Relaxed structures from a DFT study of a Si dangling bond (backed by three C) near the interface of SiO2 on the polar faces of 4H-SiC

They can include metastable forms and reference structures, such as a clean host or a free molecule. Learned potentials proposed many of the starting structures, and made any amorphous part.

A reaction's end (C91H11NO63Si120), relaxed in r2SCAN:
286
Lattice="11.0972 0 0 -0.4268 11.089 0 -0.8096 0.6209 25.9901" pbc="T T T"
C 4.065 4.631 0.506
C 4.933 1.632 0.639
C 3.173 7.621 0.62
C 10.852 0.108 0.749
C 7.963 1.037 0.726
C 1.888 2.379 0.749
C 0.974 5.298 0.718
C 6.16 6.859 0.693
C 8.277 9.024 0.692
C 2.319 10.556 0.748
C 10.017 3.047 0.773
C 7.035 3.886 0.768
C 9.186 6.063 0.803
C 0.185 8.285 0.792
C 5.305 9.812 0.773
Si 3.627 2.894 1.228
Si 2.756 5.85 1.163
Si 6.598 2.171 1.338
Si 5.741 5.126 1.289
Si 7.856 7.317 1.342
Si 4.879 8.081 1.324
Si 1.897 8.814 1.333
Si 7.035 10.317 1.26
Si 1.46 0.657 1.367
Si 0.607 3.575 1.372
Si 8.74 4.313 1.378
Si -0.223 6.582 1.425
Si 9.985 9.496 1.365
Si 4.035 11.039 1.352
Si 9.635 1.361 1.483
C 2.751 5.839 3.119
C 1.469 0.664 3.249
C 6.596 2.147 3.226
C 3.621 2.894 3.156
C 5.73 5.107 3.188
C 7.877 7.315 3.225
C 4.879 8.068 3.208
C 1.906 8.801 3.222
C 10.001 9.517 3.248
C 7.035 10.307 3.182
C 4.035 11.031 3.232
C 9.603 1.383 3.319
C 0.62 3.605 3.252
C 8.737 4.352 3.252
C -0.22 6.568 3.279
Si 3.185 1.174 3.847
Si 5.311 3.382 3.834
Si 2.341 4.121 3.813
Si 7.44 5.59 3.846
Si 4.449 6.337 3.816
Si 1.498 7.068 3.843
Si 6.592 8.566 3.827
Si 6.172 0.424 3.851
Si 0.211 1.891 3.91
Si 8.3 2.628 3.88
Si 10.446 4.84 3.882
Si 9.583 7.8 3.879
Si 3.607 9.302 3.856
Si 0.62 10.022 3.87
Si 8.727 10.746 3.888
C 6.17 0.412 5.745
C 5.313 3.376 5.736
C 2.343 4.121 5.726
C 7.443 5.591 5.738
C 4.454 6.339 5.721
C 1.493 7.069 5.74
C 6.59 8.561 5.728
C 3.184 1.168 5.752
C 0.201 1.893 5.786
C 8.298 2.627 5.761
C 10.444 4.845 5.762
C 9.585 7.803 5.763
C 3.607 9.299 5.752
C 0.622 10.025 5.767
C 8.724 10.75 5.77
Si 1.482 0.664 6.397
Si 9.579 1.391 6.379
Si 6.586 2.133 6.37
Si 3.613 2.888 6.379
Si 0.64 3.625 6.375
Si 8.728 4.357 6.366
Si 5.729 5.107 6.354
Si 2.762 5.84 6.376
Si -0.216 6.574 6.366
Si 7.865 7.323 6.356
Si 4.884 8.062 6.364
Si 1.907 8.794 6.384
Si 10.011 9.527 6.393
Si 7.015 10.273 6.388
Si 4.037 11.021 6.383
C 8.731 4.355 8.245
C 5.725 5.109 8.238
C -0.213 6.579 8.244
C 7.861 7.33 8.233
C 1.479 0.667 8.288
C 9.577 1.388 8.253
C 6.581 2.123 8.253
C 3.612 2.883 8.28
C 0.644 3.626 8.255
C 2.758 5.839 8.276
C 4.885 8.061 8.261
C 1.906 8.794 8.276
C 10.011 9.532 8.278
C 7.014 10.276 8.281
C 4.034 11.017 8.281
Si 10.04 3.104 8.848
Si 6.991 3.855 8.832
Si 9.162 6.113 8.825
Si 7.874 0.915 8.911
Si 4.881 1.648 8.933
Si 1.909 2.399 8.922
Si 4.032 4.606 8.914
Si 1.052 5.344 8.911
Si 6.163 6.829 8.886
Si 3.187 7.563 8.915
Si 0.197 8.298 8.901
Si 8.296 9.043 8.901
Si 5.308 9.781 8.918
Si 2.33 10.52 8.914
Si -0.665 11.263 8.906
C 10.052 3.092 10.71
C 6.982 3.845 10.683
C 9.16 6.119 10.675
C 7.877 0.919 10.821
C 1.906 2.407 10.832
C 4.034 4.606 10.822
C 1.049 5.342 10.825
C 6.163 6.827 10.784
C 3.19 7.564 10.824
C 0.19 8.293 10.794
C 8.293 9.042 10.798
C 5.307 9.781 10.824
C 2.325 10.521 10.804
C -0.669 11.271 10.799
C 4.878 1.646 10.862
Si 8.73 4.352 11.097
Si 1.47 0.672 11.412
Si 6.602 2.159 11.445
Si 5.768 5.089 11.387
Si -0.262 6.56 11.406
Si 7.878 7.297 11.393
Si 1.893 8.796 11.424
Si 10.01 9.541 11.401
Si 7.018 10.277 11.441
Si 9.585 1.423 11.452
Si 3.601 2.897 11.5
Si 0.604 3.62 11.462
Si 2.763 5.84 11.462
Si 4.898 8.057 11.466
Si 4.019 10.994 11.479
C 8.735 4.335 12.819
C 1.473 0.674 13.27
C 5.81 5.075 13.264
C -0.294 6.533 13.315
C 7.893 7.267 13.293
C 1.872 8.792 13.301
C 10.01 9.558 13.274
C 7.016 10.277 13.33
C 9.581 1.45 13.43
C 6.615 2.168 13.375
C 0.567 3.626 13.425
C 2.783 5.854 13.373
C 4.913 8.052 13.411
C 4.016 10.975 13.403
C 3.586 2.914 13.464
Si 7.625 5.427 13.796
Si 8.344 2.871 13.873
Si 10.182 4.784 13.853
Si 4.558 6.294 13.933
Si 1.418 7.068 13.91
Si 9.584 7.819 13.859
Si 0.613 10.043 13.895
Si 8.723 10.779 13.935
Si 6.165 0.425 13.967
Si 3.161 1.142 13.967
Si 0.222 1.872 13.998
Si 5.352 3.407 13.964
Si 6.653 8.527 13.97
Si 3.55 9.213 14.039
Si 2.26 4.186 14.056
C 8.675 4.372 15.14
H 1.265 7.137 15.359
O 9.511 7.964 15.496
O 0.661 10.215 15.543
O 6.057 0.436 15.584
O 2.955 1.023 15.598
O 5.549 3.622 15.593
O 4.826 6.159 15.56
O 6.967 8.577 15.606
O 8.721 10.532 15.571
O 0.428 1.667 15.661
O 2.062 4.443 15.687
O 3.314 8.943 15.657
Si 1.527 0.549 16.229
H 8.648 4.397 16.226
Si 8.457 9.03 16.152
Si 5.246 4.913 16.527
H 10.111 6.204 16.489
H -0.037 4.851 16.572
Si 6.214 0.758 17.146
H 10.396 1.816 17.109
Si 2.473 5.114 17.121
N -0.547 5.537 17.108
O 2.478 6.734 17.108
Si 3.077 8.247 17.12
O 7.456 1.77 17.32
O 3.951 4.555 17.424
O 4.882 1.484 17.735
O 6.325 5.289 17.665
H 0.083 6.05 17.706
O 8.714 8.99 17.72
O 4.54 8.184 17.781
O 1.226 11.51 17.829
O 6.041 10.422 17.886
O 10.024 1.588 17.972
O 2.085 9.103 18.081
Si 8.592 2.16 18.407
O 1.621 4.565 18.381
O 8.634 3.771 18.578
Si 5.539 9.086 18.655
O 8.899 6.577 18.812
Si 1.478 10.339 18.949
Si 8.342 8.07 18.999
O 6.737 8.107 19.093
Si 4.593 2.216 19.157
O 3.032 2.574 19.349
Si 5.914 5.041 19.264
O 5.528 3.481 19.422
Si 8.707 5.113 19.487
Si 1.935 3.687 19.713
H 4.841 5.926 19.709
O 0.061 10.032 19.653
O 8.172 1.402 19.779
O 4.787 9.534 19.996
O 0.558 3.001 20.227
O 7.236 5.25 20.174
O 2.493 10.71 20.178
O 5.025 1.142 20.276
O 8.978 8.73 20.313
O 9.854 4.911 20.604
Si 4.048 10.776 20.683
Si -0.999 9.756 20.845
O 2.47 4.641 20.938
Si 8.679 1.2 21.294
Si -0.509 3.638 21.286
O 9.33 11.075 21.381
O 9.484 2.551 21.709
O 1.068 6.712 21.755
O -0.222 9.037 22.072
O 7.362 0.945 22.224
Si 1.656 5.262 22.201
O 4.516 10.687 22.233
O 0.401 4.246 22.508
Si 0.198 7.647 22.753
Si 5.629 11.535 23.071
O 9.969 6.802 23.193
O 2.519 5.536 23.542
O 5.231 1.584 23.838
O 1.136 7.926 24.05
O 8.835 4.463 24.094
O 4.09 3.703 24.215
O 9.767 2.029 24.3
O 5.084 5.984 24.312
O 3.937 8.177 24.262
O 6.678 8.244 24.271
O 2.395 10.114 24.328
O 8.711 10.37 24.325
O 6.162 10.653 24.304
O 0.003 11.233 24.324
O 2.624 1.579 24.357
Si 9.594 5.88 24.462
Si 3.679 5.179 24.616
Si 4.073 2.207 24.746
Si 5.323 7.51 24.815
Si 2.444 8.558 24.761
Si 7.317 9.668 24.829
Si 1.502 11.315 24.895
Si 9.635 11.623 24.874
Si 8.803 3.121 25.034
O 7.452 2.137 25.317
O -0.091 5.664 25.277
O 8.554 6.768 25.345
H 0.999 3.012 25.644
H 6.256 4.496 25.664
H -0.644 8.859 25.687
H 4.462 10.443 25.671

A reaction's end (C91H11NO63Si120), relaxed in r2SCAN:
286
Lattice="11.0972 0 0 -0.4268 11.089 0 -0.8096 0.6209 25.9901" pbc="T T T"
C 4.065 4.635 0.499
C 4.936 1.634 0.644
C 3.176 7.625 0.622
C 7.965 1.041 0.73
C 0.977 5.301 0.721
C 6.163 6.863 0.694
C 8.282 9.026 0.698
C 10.855 0.112 0.756
C 1.89 2.382 0.752
C 10.018 3.052 0.778
C 7.037 3.89 0.77
C 9.189 6.067 0.807
C 0.188 8.289 0.795
C 5.307 9.816 0.778
C 2.322 10.56 0.75
Si 3.63 2.898 1.228
Si 2.758 5.853 1.164
Si 6.6 2.175 1.342
Si 5.742 5.13 1.287
Si 7.858 7.32 1.346
Si 4.882 8.085 1.327
Si 1.901 8.819 1.335
Si 7.038 10.321 1.263
Si 1.463 0.661 1.371
Si 0.61 3.579 1.376
Si 8.742 4.318 1.382
Si -0.22 6.585 1.428
Si 9.988 9.5 1.37
Si 4.037 11.043 1.356
Si 9.637 1.365 1.487
C 2.755 5.844 3.12
C 6.598 2.152 3.229
C 3.623 2.899 3.157
C 5.732 5.112 3.189
C 7.88 7.319 3.229
C 4.882 8.072 3.211
C 1.909 8.806 3.225
C 7.038 10.312 3.185
C 4.038 11.037 3.236
C 1.472 0.669 3.253
C 9.606 1.389 3.323
C 0.623 3.61 3.256
C 8.74 4.357 3.256
C -0.217 6.573 3.282
C 10.004 9.522 3.252
Si 5.313 3.388 3.836
Si 2.344 4.127 3.815
Si 7.442 5.595 3.849
Si 4.452 6.342 3.818
Si 1.501 7.073 3.845
Si 6.596 8.572 3.831
Si 6.175 0.43 3.855
Si 3.188 1.179 3.851
Si 0.214 1.897 3.914
Si 8.302 2.634 3.884
Si 10.449 4.845 3.886
Si 9.586 7.805 3.882
Si 3.61 9.307 3.859
Si 0.623 10.027 3.874
Si 8.73 10.752 3.892
C 6.173 0.419 5.749
C 5.316 3.383 5.739
C 2.346 4.128 5.73
C 7.445 5.597 5.742
C 4.457 6.345 5.724
C 1.497 7.076 5.743
C 6.594 8.567 5.732
C 3.187 1.175 5.755
C 0.204 1.9 5.79
C 8.301 2.634 5.766
C 10.447 4.852 5.766
C 9.588 7.809 5.766
C 3.611 9.306 5.755
C 0.625 10.032 5.77
C 8.728 10.757 5.774
Si 1.485 0.671 6.4
Si 9.583 1.398 6.383
Si 6.589 2.14 6.374
Si 3.616 2.895 6.383
Si 0.643 3.631 6.379
Si 8.731 4.363 6.37
Si 5.733 5.113 6.358
Si 2.766 5.846 6.379
Si -0.213 6.581 6.37
Si 7.868 7.329 6.36
Si 4.888 8.069 6.367
Si 1.911 8.801 6.386
Si 10.014 9.534 6.396
Si 7.019 10.28 6.391
Si 4.04 11.029 6.386
C 8.734 4.363 8.249
C 5.729 5.116 8.243
C -0.209 6.587 8.248
C 7.866 7.337 8.237
C 1.482 0.675 8.291
C 9.581 1.397 8.257
C 6.584 2.132 8.258
C 3.616 2.891 8.284
C 0.647 3.633 8.259
C 2.762 5.846 8.279
C 4.889 8.068 8.264
C 1.909 8.802 8.278
C 10.015 9.54 8.282
C 7.018 10.285 8.284
C 4.037 11.026 8.284
Si 6.996 3.863 8.839
Si 9.166 6.119 8.83
Si 7.877 0.923 8.915
Si 4.886 1.658 8.939
Si 1.913 2.406 8.926
Si 10.042 3.112 8.853
Si 4.036 4.614 8.919
Si 1.055 5.352 8.914
Si 6.167 6.836 8.888
Si 3.19 7.571 8.916
Si 0.201 8.306 8.905
Si 8.3 9.051 8.904
Si 5.311 9.789 8.92
Si 2.334 10.528 8.916
Si -0.661 11.271 8.91
C 10.053 3.102 10.715
C 6.988 3.855 10.692
C 9.165 6.126 10.681
C 7.88 0.93 10.825
C 1.91 2.416 10.835
C 4.039 4.616 10.828
C 1.053 5.35 10.827
C 6.168 6.835 10.786
C 3.193 7.574 10.823
C 0.196 8.302 10.798
C 8.298 9.052 10.8
C 5.31 9.79 10.824
C 2.329 10.53 10.806
C -0.666 11.28 10.803
C 4.882 1.658 10.87
Si 8.734 4.361 11.112
Si 1.474 0.681 11.416
Si 5.773 5.098 11.395
Si -0.256 6.569 11.411
Si 7.883 7.306 11.393
Si 1.899 8.806 11.428
Si 10.014 9.549 11.405
Si 7.021 10.287 11.44
Si 9.588 1.433 11.456
Si 6.608 2.169 11.456
Si 3.603 2.909 11.507
Si 0.605 3.628 11.463
Si 2.766 5.851 11.462
Si 4.901 8.065 11.463
Si 4.024 11.005 11.481
C 8.741 4.347 12.838
C 1.477 0.683 13.275
C 5.818 5.085 13.276
C -0.286 6.545 13.321
C 7.899 7.278 13.29
C 1.882 8.805 13.307
C 10.016 9.567 13.278
C 7.018 10.288 13.326
C 9.585 1.46 13.436
C 6.622 2.181 13.39
C 0.565 3.632 13.418
C 2.785 5.867 13.371
C 4.916 8.058 13.402
C 4.021 10.989 13.402
C 3.585 2.929 13.475
Si 7.636 5.446 13.81
Si 8.356 2.886 13.893
Si 10.197 4.8 13.867
Si 4.559 6.302 13.934
Si 1.425 7.082 13.912
Si 9.588 7.828 13.867
Si 0.618 10.052 13.899
Si 8.724 10.787 13.934
Si 6.168 0.433 13.973
Si 3.165 1.153 13.969
Si 0.226 1.879 14.001
Si 5.354 3.418 13.973
Si 6.653 8.535 13.955
Si 3.566 9.226 14.037
Si 2.245 4.206 14.053
C 8.719 4.413 15.165
H 1.274 7.163 15.363
O 9.502 7.971 15.5
O 6.047 0.431 15.59
O 2.958 1.032 15.6
O 5.54 3.626 15.604
O 4.81 6.159 15.563
O 6.949 8.581 15.587
O 0.673 10.213 15.551
O 8.71 10.539 15.566
O 0.429 1.663 15.663
O 1.97 4.514 15.667
O 3.367 8.962 15.661
Si 8.433 9.034 16.139
Si 1.533 0.553 16.233
H 8.693 4.449 16.252
Si 5.197 4.907 16.537
H 10.355 1.75 17.081
Si 2.417 5.154 17.097
O 2.526 6.77 17.103
Si 3.167 8.268 17.127
Si 6.192 0.743 17.157
O 7.406 1.792 17.331
O 3.874 4.532 17.387
H 0.256 8.177 17.422
H -0.49 6.747 17.518
O 4.839 1.433 17.746
O 6.249 5.28 17.699
O 8.634 9.002 17.705
O 4.626 8.171 17.79
O 1.232 11.512 17.831
O 9.982 1.524 17.944
O 6.073 10.42 17.892
N -0.177 7.534 18.07
O 2.199 9.155 18.09
O 1.511 4.633 18.336
Si 8.569 2.12 18.404
O 8.663 3.732 18.595
O 8.727 6.394 18.72
H 0.554 7.189 18.679
Si 5.622 9.073 18.683
Si 8.441 7.975 18.943
Si 1.511 10.353 18.958
Si 4.502 2.196 19.14
O 6.818 8.114 19.155
O 2.933 2.575 19.266
Si 5.812 5.032 19.286
O 5.4 3.482 19.405
Si 1.858 3.711 19.645
Si 8.582 5.03 19.563
H 4.763 5.946 19.726
O 0.093 10.046 19.652
O 8.143 1.378 19.779
O 4.821 9.553 19.989
O 0.475 3.046 20.161
O 7.117 5.144 20.24
O 2.499 10.699 20.21
O 4.956 1.171 20.298
O 9.11 8.552 20.284
O 9.723 4.88 20.695
Si 4.058 10.773 20.691
Si -0.972 9.681 20.812
O 2.43 4.63 20.882
Si 8.672 1.131 21.279
Si -0.554 3.613 21.293
O 9.268 10.961 21.32
O 9.512 2.455 21.712
O 1.057 6.686 21.743
O -0.182 9.034 22.074
O 7.362 0.911 22.226
Si 1.646 5.232 22.175
O 4.526 10.671 22.238
O 0.394 4.213 22.489
Si 0.212 7.636 22.752
Si 5.631 11.519 23.081
O 9.977 6.806 23.2
O 2.526 5.495 23.508
O 5.232 1.572 23.84
O 1.163 7.899 24.043
O 8.839 4.465 24.094
O 4.12 3.701 24.224
O 9.772 2.037 24.311
O 5.079 5.993 24.305
O 3.947 8.19 24.265
O 6.687 8.243 24.275
O 2.386 10.114 24.327
O 8.713 10.378 24.33
O 6.162 10.649 24.322
O 0.004 11.242 24.327
O 2.629 1.584 24.361
Si 9.598 5.883 24.465
Si 3.681 5.175 24.604
Si 4.082 2.205 24.75
Si 5.328 7.514 24.815
Si 2.45 8.561 24.762
Si 7.324 9.667 24.835
Si 1.503 11.321 24.898
Si 9.636 11.63 24.881
Si 8.804 3.126 25.04
O 7.453 2.142 25.321
O -0.087 5.663 25.281
O 8.557 6.769 25.349
H 0.999 3.015 25.647
H 6.258 4.498 25.666
H -0.642 8.863 25.69
H 4.464 10.447 25.675

A reaction's end (C91H11NO63Si120), relaxed in r2SCAN:
286
Lattice="11.0972 0 0 -0.4268 11.089 0 -0.8096 0.6209 25.9901" pbc="T T T"
C 4.06 4.635 0.5
C 4.931 1.635 0.637
C 3.165 7.629 0.614
C 7.958 1.044 0.729
C 0.969 5.305 0.721
C 6.154 6.867 0.692
C 8.272 9.032 0.693
C 10.848 0.115 0.758
C 1.883 2.387 0.753
C 10.01 3.056 0.779
C 7.031 3.895 0.771
C 9.181 6.072 0.808
C 0.18 8.294 0.795
C 5.3 9.82 0.777
C 2.314 10.565 0.752
Si 3.625 2.9 1.226
Si 2.752 5.857 1.161
Si 6.594 2.179 1.339
Si 5.736 5.134 1.287
Si 7.85 7.326 1.343
Si 4.873 8.089 1.322
Si 1.893 8.823 1.333
Si 7.03 10.325 1.262
Si 1.456 0.666 1.372
Si 0.603 3.584 1.376
Si 8.736 4.323 1.383
Si -0.227 6.59 1.428
Si 9.98 9.504 1.369
Si 4.031 11.047 1.355
Si 9.631 1.369 1.488
C 2.752 5.851 3.119
C 6.595 2.159 3.228
C 3.621 2.905 3.156
C 5.729 5.119 3.189
C 7.876 7.326 3.228
C 4.878 8.079 3.209
C 1.906 8.812 3.224
C 7.035 10.319 3.185
C 4.035 11.043 3.235
C 1.469 0.676 3.254
C 9.602 1.396 3.324
C 0.619 3.617 3.256
C 8.736 4.365 3.257
C -0.22 6.58 3.282
C 10 9.528 3.252
Si 5.311 3.395 3.836
Si 2.342 4.134 3.814
Si 7.439 5.602 3.849
Si 4.449 6.349 3.817
Si 1.499 7.08 3.845
Si 6.592 8.579 3.829
Si 6.172 0.437 3.853
Si 3.186 1.187 3.85
Si 0.211 1.904 3.914
Si 8.299 2.641 3.884
Si 10.447 4.853 3.886
Si 9.583 7.812 3.882
Si 3.608 9.314 3.858
Si 0.62 10.034 3.873
Si 8.727 10.759 3.891
C 6.175 0.429 5.748
C 5.317 3.392 5.739
C 2.347 4.138 5.729
C 7.446 5.607 5.743
C 4.457 6.354 5.725
C 1.498 7.085 5.744
C 6.594 8.576 5.732
C 3.189 1.185 5.755
C 0.205 1.91 5.79
C 8.302 2.644 5.766
C 10.447 4.862 5.766
C 9.589 7.818 5.767
C 3.612 9.315 5.755
C 0.626 10.041 5.77
C 8.729 10.766 5.774
Si 1.486 0.682 6.399
Si 9.584 1.408 6.382
Si 6.591 2.15 6.374
Si 3.618 2.906 6.382
Si 0.645 3.642 6.379
Si 8.733 4.374 6.371
Si 5.733 5.123 6.359
Si 2.767 5.856 6.38
Si -0.211 6.59 6.37
Si 7.87 7.338 6.361
Si 4.889 8.078 6.368
Si 1.913 8.81 6.386
Si 10.016 9.543 6.395
Si 7.02 10.289 6.39
Si 4.042 11.038 6.385
C 5.733 5.128 8.245
C -0.203 6.599 8.249
C 7.872 7.347 8.239
C 1.487 0.689 8.289
C 9.585 1.409 8.255
C 6.59 2.144 8.258
C 3.621 2.906 8.284
C 0.652 3.648 8.26
C 8.74 4.376 8.252
C 2.766 5.859 8.282
C 4.894 8.079 8.265
C 1.915 8.813 8.28
C 10.02 9.551 8.282
C 7.022 10.295 8.283
C 4.043 11.038 8.283
Si 7.001 3.877 8.84
Si 9.175 6.133 8.835
Si 7.883 0.933 8.912
Si 4.89 1.671 8.936
Si 1.918 2.421 8.923
Si 10.047 3.124 8.853
Si 4.039 4.629 8.925
Si 1.061 5.366 8.918
Si 6.173 6.848 8.89
Si 3.197 7.582 8.92
Si 0.206 8.318 8.905
Si 8.304 9.062 8.902
Si 5.316 9.8 8.921
Si 2.34 10.542 8.913
Si -0.656 11.284 8.906
C 10.062 3.115 10.716
C 6.997 3.871 10.692
C 9.182 6.143 10.691
C 7.89 0.939 10.82
C 1.919 2.436 10.831
C 4.043 4.637 10.841
C 1.062 5.366 10.837
C 6.179 6.848 10.787
C 3.203 7.587 10.829
C 0.206 8.316 10.8
C 8.305 9.064 10.798
C 5.319 9.8 10.828
C 2.338 10.548 10.8
C -0.657 11.295 10.799
C 4.89 1.674 10.863
Si 8.745 4.377 11.11
Si 1.484 0.703 11.404
Si 6.619 2.18 11.444
Si 5.782 5.115 11.399
Si -0.237 6.586 11.427
Si 7.893 7.319 11.396
Si 1.912 8.825 11.42
Si 10.021 9.564 11.398
Si 7.03 10.298 11.442
Si 9.597 1.444 11.455
Si 3.611 2.925 11.507
Si 0.614 3.643 11.467
Si 2.769 5.873 11.483
Si 4.915 8.073 11.473
Si 4.033 11.022 11.476
C 8.758 4.365 12.834
C 1.49 0.717 13.26
C 5.827 5.1 13.278
C 7.913 7.29 13.294
C 1.899 8.838 13.293
C 10.024 9.584 13.269
C 7.031 10.296 13.33
C 9.596 1.472 13.437
C 6.639 2.188 13.364
C 0.576 3.65 13.423
C 2.78 5.9 13.415
C -0.25 6.568 13.363
C 4.934 8.06 13.415
C 4.035 11.009 13.391
C 3.597 2.949 13.477
Si 7.645 5.455 13.81
Si 8.364 2.897 13.882
Si 10.206 4.811 13.876
Si 9.598 7.845 13.862
Si 0.628 10.095 13.852
Si 8.733 10.8 13.94
Si 6.181 0.448 13.963
Si 3.18 1.171 13.967
Si 0.235 1.9 14.003
Si 5.379 3.42 13.954
Si 4.567 6.303 13.964
Si 1.452 7.15 13.953
Si 6.667 8.546 13.968
Si 3.591 9.25 14.04
Si 2.251 4.218 14.075
C 8.712 4.409 15.156
O 9.524 7.984 15.496
O 0.654 10.255 15.507
O 6.06 0.452 15.573
O 2.966 1.042 15.596
O 5.628 3.589 15.573
O 4.759 6.077 15.595
O 6.975 8.582 15.604
O 3.426 8.991 15.643
O 8.727 10.543 15.575
O 0.445 1.687 15.665
O 1.97 4.496 15.691
N 1.308 7.54 15.695
H 0.752 8.394 15.772
Si 1.543 0.567 16.232
H 8.676 4.433 16.241
H 0.767 6.848 16.202
Si 8.459 9.039 16.152
Si 5.193 4.81 16.54
H -0.282 5.264 16.947
Si 2.902 8.095 16.987
Si 6.199 0.723 17.148
H 10.392 1.783 17.094
H -0.651 5.896 17.073
Si 2.464 4.938 17.193
O 7.438 1.749 17.324
O 3.912 4.246 17.355
O 2.657 6.503 17.427
O 4.871 1.448 17.746
O 6.227 5.22 17.702
O 8.744 8.96 17.713
O 4.375 8.222 17.75
O 1.235 11.463 17.822
O 6.027 10.372 17.852
O 10.013 1.554 17.954
O 1.898 8.977 17.961
Si 8.588 2.145 18.387
O 1.523 4.332 18.358
O 8.679 3.772 18.517
Si 5.482 9.006 18.569
O 8.913 6.483 18.743
O 6.707 7.993 18.916
Si 8.317 7.986 18.935
Si 1.445 10.221 18.89
Si 4.562 2.137 19.185
Si 5.848 4.976 19.301
O 2.997 2.458 19.426
O 5.475 3.416 19.494
Si 8.67 5.061 19.504
O 0.022 9.99 19.624
Si 1.869 3.554 19.744
O 8.154 1.437 19.775
H 4.776 5.858 19.753
O 4.898 9.447 20.005
O 2.524 10.522 20.089
O 7.199 5.203 20.169
O 5.008 1.034 20.267
O 0.497 2.89 20.293
O 8.936 8.627 20.274
O 9.796 4.832 20.634
Si 4.061 10.648 20.648
Si 10.046 9.685 20.794
O 2.398 4.57 20.923
Si 8.633 1.147 21.284
Si -0.56 3.567 21.336
O 9.253 10.996 21.32
O 9.439 2.477 21.768
O 1.045 6.667 21.753
O -0.26 8.995 22.032
O 7.306 0.879 22.191
Si 1.619 5.213 22.198
O 4.476 10.597 22.222
O 0.358 4.21 22.533
Si 0.187 7.628 22.737
Si 5.577 11.475 23.046
O 9.958 6.793 23.196
O 2.506 5.484 23.528
O 5.181 1.535 23.803
O 1.139 7.932 24.021
O 8.82 4.468 24.1
O 4.135 3.7 24.224
O 9.768 2.042 24.324
O 5.068 5.996 24.302
O 3.932 8.19 24.261
O 6.677 8.242 24.274
O 2.385 10.129 24.332
O 8.693 10.39 24.326
O 6.135 10.64 24.304
O -0.009 11.233 24.329
O 2.599 1.602 24.368
Si 9.586 5.881 24.468
Si 3.677 5.17 24.606
Si 4.068 2.2 24.739
Si 5.315 7.517 24.811
Si 2.435 8.569 24.752
Si 7.305 9.674 24.829
Si 1.49 11.328 24.899
Si 9.626 11.631 24.883
Si 8.791 3.128 25.042
O 7.436 2.147 25.318
O -0.095 5.671 25.28
O 8.55 6.774 25.351
H 0.992 3.019 25.648
H 6.253 4.505 25.666
H -0.649 8.866 25.689
H 4.458 10.453 25.675
